Relaxed structures: KInPo

In KInPo, every Po atom was replaced by S, Se or Te. Each began in the structure of KInPo, and the atoms and the lattice relaxed within its symmetry.

KInPo (P21/m), relaxed in r2SCAN (VASP):
{"group": "P2_1/m", "cell": {"a": 4.576, "b": 5.402, "c": 9.797, "beta": 103.51}, "sites": [["In", "2e", 0.0293, 0.75, 0.0591], ["K", "2e", 0.1703, 0.25, 0.3416], ["Po", "2e", 0.365, 0.25, 0.7292]]}

KInS (Cmcm), relaxed in r2SCAN (VASP):
{"group": "Cmcm", "cell": {"a": 3.844, "b": 17.298, "c": 5.194}, "sites": [["In", "4c", 0, 0.0361, 0.25], ["K", "4c", 0, 0.175, 0.75], ["S", "4c", 0, 0.3605, 0.75]]}

KInSe (Cmcm), relaxed in PBEsol (VASP):
{"group": "Cmcm", "cell": {"a": 4.001, "b": 17.695, "c": 5.223}, "sites": [["In", "4c", 0, 0.0337, 0.25], ["K", "4c", 0, 0.1728, 0.75], ["Se", "4c", 0, 0.3608, 0.75]]}

KInSe (P21/m), held on the lattice of KInPo, relaxed in PBEsol (VASP):
{"group": "P2_1/m", "cell": {"a": 4.516, "b": 5.386, "c": 9.717, "beta": 103.42}, "sites": [["In", "2e", 0.0338, 0.75, 0.0679], ["K", "2e", 0.1667, 0.25, 0.3337], ["Se", "2e", 0.3739, 0.25, 0.7476]]}

KInSe (P21/m), held on the lattice of KInPo, relaxed in r2SCAN (VASP):
{"group": "P2_1/m", "cell": {"a": 4.575, "b": 5.401, "c": 9.797, "beta": 103.47}, "sites": [["In", "2e", 0.0338, 0.75, 0.0678], ["K", "2e", 0.1678, 0.25, 0.3357], ["Se", "2e", 0.374, 0.25, 0.7475]]}
